Relaxed structures from a DFT study of an O vacancy near the interface of GeO2 on Ge(001)

They can include metastable forms and reference structures, such as a clean host or a free molecule. Learned potentials proposed many of the starting structures, and made any amorphous part.

A periodic cell (Ge124H6O62, charge -2), relaxed in HSE06:
192
Lattice="11.3532 0 0 0 11.3532 0 0.4811 -0.3806 28.5721" pbc="T T T"
O 8.196 2.023 0.049
O 4.926 4.993 0.116
H 4.307 9.231 0.067
O 5.857 0.543 0.582
Ge 1.878 1.627 0.584
O 3.141 2.919 0.662
O 8.501 8.204 0.892
H 11.062 5.471 1.109
Ge 2.014 7.434 1.317
Ge 7.216 1.357 1.361
Ge 4.219 4.052 1.441
Ge 9.658 9.469 1.383
Ge 3.783 9.227 1.493
Ge 10.161 4.349 1.643
Ge 7.362 7.098 1.723
Ge 2.821 11.298 2.468
Ge 0.238 2.597 2.581
Ge 0.144 8.396 2.652
Ge 8.558 11.193 2.742
Ge 5.831 2.785 2.795
Ge 2.874 5.597 2.755
Ge 5.638 8.369 2.867
Ge 8.66 5.579 3.071
Ge 4.342 1.22 4.041
Ge 10.054 1.324 4.075
Ge 1.433 4.128 4.125
Ge 1.501 9.92 4.08
Ge 7.103 9.851 4.194
Ge 7.165 4.142 4.32
Ge 4.317 6.897 4.272
Ge 10.154 7.052 4.264
Ge 2.955 2.719 5.472
Ge 2.879 8.429 5.546
Ge 11.416 11.256 5.548
Ge 5.741 -0.071 5.609
Ge 8.635 2.673 5.592
Ge 0.15 5.564 5.646
Ge 8.619 8.463 5.572
Ge 5.738 5.54 5.708
Ge 1.521 1.327 6.932
Ge 7.203 1.297 7.033
Ge 4.317 4.081 7.039
Ge 10.037 4.136 7.002
Ge 1.542 6.997 7.046
Ge 7.215 7.017 6.996
Ge 4.333 9.819 6.983
Ge 10.024 9.858 7.024
Ge 2.92 -0.094 8.373
Ge 5.783 2.709 8.442
Ge 11.482 2.728 8.403
Ge 8.619 5.577 8.395
Ge 5.784 8.421 8.412
Ge 11.443 8.408 8.425
Ge 8.618 -0.101 8.466
Ge 2.95 5.557 8.455
Ge 4.34 1.292 9.827
Ge 7.209 4.171 9.817
Ge 4.398 6.983 9.85
Ge 10.024 6.978 9.842
Ge 1.538 9.83 9.81
Ge 10.074 1.32 9.851
Ge 1.523 4.133 9.867
Ge 7.19 9.824 9.871
Ge 11.503 -0.123 11.248
Ge 8.66 2.79 11.221
Ge 2.976 8.435 11.234
Ge 5.731 -0.118 11.26
Ge 2.966 2.716 11.279
Ge 5.802 5.552 11.27
Ge 11.449 5.565 11.259
Ge 8.616 8.393 11.277
Ge 7.164 1.391 12.547
Ge 1.551 7.003 12.615
Ge 1.584 1.252 12.696
Ge 4.377 4.152 12.71
Ge 10.063 4.16 12.721
Ge 7.194 6.969 12.703
Ge 4.344 9.829 12.746
Ge 10.089 9.811 12.656
Ge 8.593 -0.033 13.863
Ge 5.811 2.719 14.111
Ge 11.539 2.688 14.06
Ge 2.932 5.603 14.071
Ge 8.642 5.604 14.134
Ge 5.75 8.37 14.126
Ge 11.553 8.393 14.096
Ge 2.955 -0.121 14.247
Ge 10.038 1.245 15.344
Ge 7.288 9.862 15.293
Ge 1.6 4.111 15.481
Ge 7.223 4.161 15.53
Ge 10.151 6.972 15.527
Ge 4.488 1.259 15.622
Ge 4.25 7.022 15.601
Ge 1.531 9.77 15.704
Ge 9.154 8.956 16.544
Ge 8.916 2.882 16.74
Ge 10.875 10.774 16.708
Ge 5.997 -0.225 16.88
Ge 3.318 3.024 16.902
Ge 11.319 5.273 16.855
Ge 5.622 5.456 16.859
O 10.041 4.124 17.249
Ge 2.938 8.402 17.261
O 4.479 4.243 17.479
H 6.883 0.635 17.78
H 0.541 5.64 18.204
O 6.384 6.411 18.153
O 8.427 8.835 18.166
O 10.823 0.139 18.343
O 8.476 2.155 18.295
O 2.564 2.44 18.392
Ge 4.698 9.712 18.383
O 2.087 7.421 18.544
O 10.691 7.498 19.331
O 3.989 11.056 19.282
O 6.831 3.916 19.568
O 5.518 8.701 19.594
Ge 6.376 7.188 19.723
Ge 9.216 8.403 19.655
O 1.119 9.715 19.655
Ge 8.325 3.014 19.796
Ge 0.975 7.985 19.784
Ge 11.113 10.788 19.904
Ge 2.686 2.931 20.061
O 9.732 3.979 20.125
O 3.944 4.111 20.265
O 7.979 7.454 20.408
O 1.209 3.738 20.47
O 9.743 9.848 20.494
Ge 5.588 4.37 20.728
Ge 4.074 0.215 20.937
O 5.678 6.099 20.906
O 11.598 0.698 20.955
O 2.99 1.564 21.089
O 8.134 1.899 21.114
O 5.708 0.717 21.269
Ge 11.032 3.883 21.286
O 1.286 7.567 21.442
O 3.646 10.21 21.919
Ge 6.696 1.878 22.107
O 10.975 5.415 22.063
O 5.984 3.479 22.174
O 10.718 2.719 22.522
Ge 11.385 1.115 22.646
O 5.792 8.323 22.578
Ge 0.523 6.702 22.773
Ge 4.575 9.454 23.184
O 10.257 -0.011 23.289
O 1.478 1.105 23.584
O 10.568 7.529 23.625
O 7.173 1.475 23.709
O 7.821 6.418 23.747
O 1.841 6.209 23.802
Ge 6.23 7.154 23.829
O 5.323 10.784 24.016
O 3.546 2.843 24.072
O 4.811 6.109 24.063
O 3.367 8.547 24.052
Ge 9.348 6.744 24.642
Ge 3.284 6.879 24.558
Ge 6.806 0.054 24.657
H 4.13 3.305 24.678
O 8.193 10.348 24.685
Ge 2.101 2.198 24.828
O 0.922 3.497 24.904
Ge 9.784 -0.268 24.96
O 10.094 5.267 25.172
O 6.184 8.28 25.172
O 10.902 9.924 25.596
H 9.702 1.007 25.774
O 8.872 7.733 26.008
Ge 11.258 4.293 26.051
Ge 2.957 10.857 26.121
O 6.58 0.626 26.278
O 2.368 1.343 26.296
O 3.077 6.725 26.279
Ge 7.228 8.055 26.549
O 10.362 3.045 26.882
O 0.466 7.731 27.008
Ge 11.616 9.469 27.12
O 0.921 5.093 27.229
O 6.554 6.593 27.194
O 1.777 10.208 27.438
Ge 1.757 6.632 27.472
O 7.001 9.457 27.532
O 4.283 10.872 27.473
Ge 5.989 10.928 27.555
O 8.041 4.272 27.743
Ge 9.351 3.245 28.314
O 10.522 9.873 28.426
Ge 6.939 5.438 28.452

A periodic cell (Ge248H12O125), relaxed in HSE06:
385
Lattice="11.3532 11.3532 0 -11.3532 11.3532 0 0.4811 -0.3806 28.5721" pbc="T T T"
H -7.126 9.406 0.037
O -3.196 13.38 -0.002
O 8.153 13.394 0
H 4.325 9.307 0.066
O -6.365 16.202 0.106
O 4.982 16.213 0.137
O -5.557 11.92 0.572
O 5.792 11.922 0.568
O -2.768 8.232 0.797
O -8.197 14.206 0.809
O 3.149 14.185 0.847
O -2.837 19.541 0.862
H -0.194 5.434 1.02
H -0.21 16.806 1.055
Ge -9.344 12.909 1.245
Ge 2.013 7.42 1.288
Ge -1.588 9.471 1.319
Ge -4.151 12.71 1.326
Ge 7.19 12.72 1.322
Ge 2.008 18.79 1.297
Ge 1.964 13.003 1.447
Ge -1.699 20.808 1.379
Ge -1.171 4.362 1.512
Ge -7.517 9.185 1.486
Ge 3.843 9.164 1.494
Ge -7.08 15.392 1.503
Ge 4.256 15.394 1.524
Ge -1.178 15.724 1.54
Ge -3.895 7.107 1.64
Ge -3.959 18.416 1.696
Ge 0.186 2.662 2.624
Ge 2.924 5.627 2.747
Ge 0.185 8.381 2.666
Ge -8.334 11.179 2.717
Ge -2.754 11.185 2.657
Ge 3.039 11.172 2.717
Ge 8.541 11.188 2.699
Ge 0.161 19.747 2.656
Ge -5.624 8.359 2.826
Ge -5.459 14.132 2.828
Ge 0.164 14.099 2.753
Ge 5.89 14.14 2.833
Ge 2.913 16.997 2.759
Ge 5.696 8.341 2.878
Ge -2.618 5.58 3.018
Ge -2.636 16.919 3.048
Ge 1.528 4.128 4.12
Ge -1.29 12.609 4.088
Ge 10.069 12.602 4.058
Ge 1.49 21.226 4.147
Ge 7.138 9.847 4.2
Ge -4.177 9.851 4.161
Ge 1.507 9.87 4.152
Ge -6.879 12.598 4.152
Ge 4.476 12.603 4.164
Ge 1.529 15.546 4.194
Ge -4.107 4.161 4.309
Ge 4.364 6.895 4.29
Ge -1.147 7.025 4.265
Ge -4.116 15.494 4.33
Ge 4.39 18.27 4.259
Ge -1.161 18.388 4.268
Ge -8.351 14.065 5.519
Ge 3.005 14.077 5.533
Ge -2.642 2.681 5.583
Ge 0.195 5.533 5.647
Ge -2.689 8.445 5.564
Ge 2.938 8.413 5.591
Ge 0.1 11.249 5.595
Ge -2.653 14.025 5.61
Ge -2.7 19.801 5.575
Ge 2.948 19.774 5.572
Ge 0.09 22.605 5.591
Ge -5.511 11.242 5.654
Ge 5.821 11.248 5.683
Ge -5.558 16.888 5.714
Ge 0.183 16.931 5.689
Ge 5.803 16.903 5.699
Ge -1.258 4.123 7.024
Ge -4.092 7.018 7.007
Ge -6.965 9.814 7.013
Ge -1.302 9.837 7.038
Ge 4.375 9.81 7.032
Ge 10.045 9.843 7.04
Ge -9.799 12.678 6.96
Ge 1.557 12.682 6.966
Ge 7.284 12.656 7.047
Ge -1.263 15.482 7.034
Ge -4.1 18.366 7.014
Ge 1.586 6.97 7.056
Ge -4.079 12.646 7.058
Ge -6.98 15.443 7.058
Ge 4.386 15.457 7.054
Ge 1.597 18.354 7.069
Ge 0.172 2.721 8.443
Ge -2.69 5.574 8.407
Ge -5.521 8.411 8.441
Ge 0.127 8.39 8.434
Ge 5.829 8.41 8.448
Ge -8.389 11.257 8.393
Ge 2.957 11.258 8.405
Ge 0.172 14.078 8.445
Ge -2.696 16.928 8.416
Ge 0.13 19.762 8.443
Ge 2.995 5.551 8.483
Ge -2.686 11.241 8.5
Ge 8.666 11.249 8.5
Ge -5.521 14.057 8.457
Ge 5.841 14.065 8.452
Ge 2.999 16.912 8.481
Ge -4.102 4.174 9.834
Ge -9.78 9.831 9.825
Ge 1.567 9.821 9.822
Ge -6.973 12.648 9.842
Ge 4.385 12.652 9.839
Ge -4.108 15.524 9.835
Ge -1.237 1.315 9.885
Ge 1.566 4.132 9.895
Ge -6.914 6.982 9.876
Ge -1.291 6.972 9.859
Ge 4.435 6.979 9.878
Ge -4.125 9.822 9.897
Ge 7.227 9.826 9.897
Ge -1.238 12.666 9.883
Ge 1.57 15.489 9.893
Ge -1.289 18.33 9.858
Ge -2.664 2.787 11.247
Ge -2.664 14.139 11.245
Ge 0.188 -0.132 11.279
Ge 3.009 2.712 11.308
Ge 5.836 5.546 11.298
Ge 0.132 5.564 11.283
Ge -8.347 8.434 11.254
Ge -2.699 8.388 11.302
Ge 3.005 8.434 11.256
Ge 8.656 8.392 11.301
Ge -5.588 11.239 11.281
Ge 0.184 11.216 11.277
Ge 5.767 11.243 11.283
Ge 3.012 14.068 11.306
Ge 0.134 16.921 11.281
Ge 5.839 16.9 11.296
Ge 1.585 7.001 12.634
Ge -4.16 12.743 12.571
Ge 7.195 12.745 12.577
Ge 1.586 18.356 12.636
Ge 1.62 1.25 12.717
Ge 4.417 4.146 12.738
Ge -1.261 4.16 12.741
Ge -4.127 6.969 12.723
Ge 7.226 6.97 12.722
Ge -1.23 9.8 12.687
Ge 10.127 9.801 12.685
Ge 1.62 12.6 12.712
Ge -1.26 15.514 12.737
Ge 4.418 15.501 12.737
Ge -6.984 9.834 12.759
Ge 4.37 9.837 12.761
Ge -2.738 11.316 13.887
Ge 8.624 11.317 13.887
Ge 0.215 2.687 14.081
Ge 2.964 5.605 14.092
Ge -5.582 8.37 14.142
Ge 0.232 8.378 14.123
Ge 5.773 8.372 14.143
Ge 0.213 14.039 14.076
Ge -5.505 14.069 14.143
Ge 5.846 14.07 14.149
Ge 2.963 16.957 14.093
Ge 0.231 19.733 14.125
Ge -2.689 5.6 14.157
Ge -2.685 16.955 14.156
Ge -8.369 11.232 14.274
Ge 2.986 11.238 14.276
Ge -4.06 9.867 15.313
Ge 7.301 9.867 15.31
Ge -1.299 12.61 15.362
Ge 10.058 12.611 15.367
Ge 1.615 4.125 15.493
Ge -1.188 6.971 15.546
Ge 1.614 15.473 15.492
Ge -4.106 4.17 15.564
Ge 4.268 7.034 15.621
Ge -6.839 12.613 15.641
Ge -4.102 15.521 15.559
Ge -1.187 18.326 15.552
Ge 4.27 18.385 15.618
Ge 1.549 9.774 15.716
Ge 4.509 12.621 15.654
Ge 1.546 21.128 15.72
Ge -2.196 8.953 16.557
Ge 9.163 8.959 16.564
Ge -0.467 10.777 16.708
Ge 10.89 10.785 16.726
Ge -2.412 2.892 16.776
Ge -2.416 14.24 16.781
Ge 3.334 3.034 16.902
Ge -0.015 5.278 16.882
Ge 5.639 5.465 16.881
Ge -5.339 11.134 16.911
Ge 6.022 11.136 16.903
Ge 3.326 14.397 16.924
Ge -0.016 16.624 16.881
Ge 5.636 16.82 16.889
O -1.263 4.106 17.299
Ge 2.948 8.407 17.284
O -1.271 15.459 17.299
Ge 2.946 19.754 17.277
O 4.5 4.242 17.49
O 4.488 15.611 17.506
H -4.442 11.991 17.803
H 6.919 11.989 17.8
H 0.578 5.652 18.22
O -4.97 6.417 18.192
O 6.386 6.409 18.191
O -2.928 8.806 18.17
O 8.433 8.815 18.181
H 0.58 16.987 18.221
O -0.511 11.504 18.336
O -2.894 13.529 18.334
O 8.473 13.523 18.324
O 2.576 2.441 18.39
Ge -6.665 9.73 18.408
Ge 4.709 9.724 18.4
O 10.851 11.505 18.36
O 2.552 13.828 18.408
O 2.092 7.429 18.567
O 2.1 18.756 18.551
O -7.401 11.075 19.295
O 3.989 11.07 19.289
O -0.663 18.829 19.344
O -0.667 7.495 19.356
O -5.847 8.723 19.621
O 5.527 8.722 19.618
O -4.579 15.276 19.592
O 6.786 15.268 19.585
O 1.131 21.044 19.638
Ge -4.985 7.214 19.749
Ge 6.382 7.211 19.747
Ge -2.144 8.404 19.668
O 1.12 9.719 19.673
Ge -2.129 19.749 19.671
Ge 0.969 7.989 19.798
Ge -3.073 14.395 19.827
Ge 8.287 14.381 19.821
Ge 0.977 19.317 19.781
Ge -0.245 10.789 19.893
Ge 11.136 10.77 19.905
Ge 2.659 2.981 20.039
Ge 2.656 14.315 20.077
O -1.678 4.007 20.178
O 3.858 4.229 20.244
O -1.668 15.351 20.178
O 3.908 15.5 20.302
O 1.154 3.734 20.444
O -3.388 7.484 20.445
O 7.981 7.469 20.443
O 9.764 9.841 20.501
O -1.619 9.862 20.483
O 1.173 15.113 20.491
Ge -5.84 15.769 20.712
Ge 5.558 15.756 20.745
O -5.679 6.13 20.946
O 5.682 6.132 20.947
Ge -7.331 11.594 20.943
Ge 4.031 11.589 20.939
O 0.219 12.06 20.95
O 0.3 0.65 20.983
O 2.934 12.925 21.083
O -8.32 13.018 21.119
O 8.09 13.263 21.139
O -3.293 13.31 21.168
Ge -0.352 3.881 21.299
O -5.682 12.002 21.345
O 5.656 12.072 21.343
Ge -0.352 15.237 21.315
O 1.256 7.574 21.467
O 1.259 18.911 21.453
O 3.584 10.25 21.945
O -7.83 10.274 21.95
O -0.385 5.388 22.124
Ge -4.76 13.263 22.107
Ge 6.649 13.263 22.123
O -0.417 16.749 22.134
O -5.577 14.815 22.155
O 5.953 14.869 22.198
O -0.623 2.695 22.531
Ge 0.014 1.083 22.647
O -5.686 8.418 22.597
O 5.746 8.395 22.59
Ge -0.032 12.429 22.633
O -0.628 14.06 22.561
Ge 0.46 6.731 22.786
Ge 0.458 18.083 22.779
Ge -6.905 9.534 23.223
Ge 4.517 9.502 23.205
O -1.16 11.282 23.236
O 10.21 11.334 23.288
O 1.453 1.056 23.623
O -0.885 7.54 23.606
O -0.868 18.908 23.614
O -3.64 6.442 23.702
O 1.375 12.368 23.66
O -4.328 12.915 23.737
O 7.112 12.853 23.734
O 3.443 14.27 23.662
O -3.602 17.766 23.74
Ge -5.227 7.194 23.782
Ge 6.167 7.17 23.791
O 1.761 6.295 23.871
O 1.745 17.646 23.873
H 3.85 3.267 23.977
O 4.717 6.16 23.985
O 4.681 17.529 24.01
O 3.323 8.646 24.144
O 5.198 10.807 24.136
H 3.951 14.972 24.078
O -8.096 8.671 24.164
O -6.251 10.851 24.153
Ge -2.106 6.731 24.599
Ge 3.237 6.956 24.566
O -3.371 10.388 24.552
Ge -4.724 11.489 24.646
Ge 2.138 13.621 24.603
O -7.66 13.919 24.615
Ge -2.069 18.092 24.62
Ge 3.198 18.332 24.58
O 8.106 10.378 24.716
Ge 6.717 11.443 24.667
Ge 2.035 2.129 24.879
O 0.972 3.517 24.872
Ge -1.77 11.066 24.863
Ge 9.709 11.104 24.946
O 0.981 14.886 24.895
O -1.305 5.259 25.105
O 6.109 8.247 25.177
O -5.287 8.257 25.176
O -1.285 16.626 25.156
O -0.886 9.774 25.608
O -0.507 21.302 25.596
H -1.778 12.346 25.673
H 9.653 12.374 25.767
Ge -0.118 4.312 25.968
O -2.616 7.619 26.027
O 2.817 12.893 26.034
Ge -0.101 15.658 26.002
O -2.55 19.064 26.01
O 3.101 6.718 26.291
O -4.772 12.023 26.304
O 6.491 12.019 26.299
O 3.043 18.11 26.304
O 1.968 1.282 26.392
Ge -4.248 8.02 26.538
Ge 7.156 8.03 26.538
O 1.697 10.228 26.462
O -0.992 3.034 26.794
O -0.969 14.365 26.808
O 0.496 7.75 26.934
Ge 0.198 9.459 26.904
O 0.381 19.049 27.019
Ge 2.679 11.516 27.073
Ge 0.17 20.772 27.088
O 0.865 5.112 27.182
O 0.889 16.439 27.219
O -4.957 6.614 27.277
O 6.479 6.602 27.256
O -7.097 10.919 27.265
Ge 1.75 6.621 27.423
O -9.574 9.994 27.415
O 4.224 10.78 27.42
O 6.91 9.449 27.519
O -4.456 9.45 27.512
Ge 5.958 10.937 27.545
Ge -5.38 10.962 27.535
Ge 1.716 17.982 27.459
Ge -8.727 11.521 27.568
O -3.289 4.318 27.654
O -3.246 15.672 27.684
Ge -2.018 3.24 28.207
Ge -1.992 14.57 28.225
Ge -4.423 5.413 28.43
O -0.496 9.911 28.446
O 10.529 9.903 28.44
Ge -4.409 16.751 28.434
O 1.813 11.991 28.51
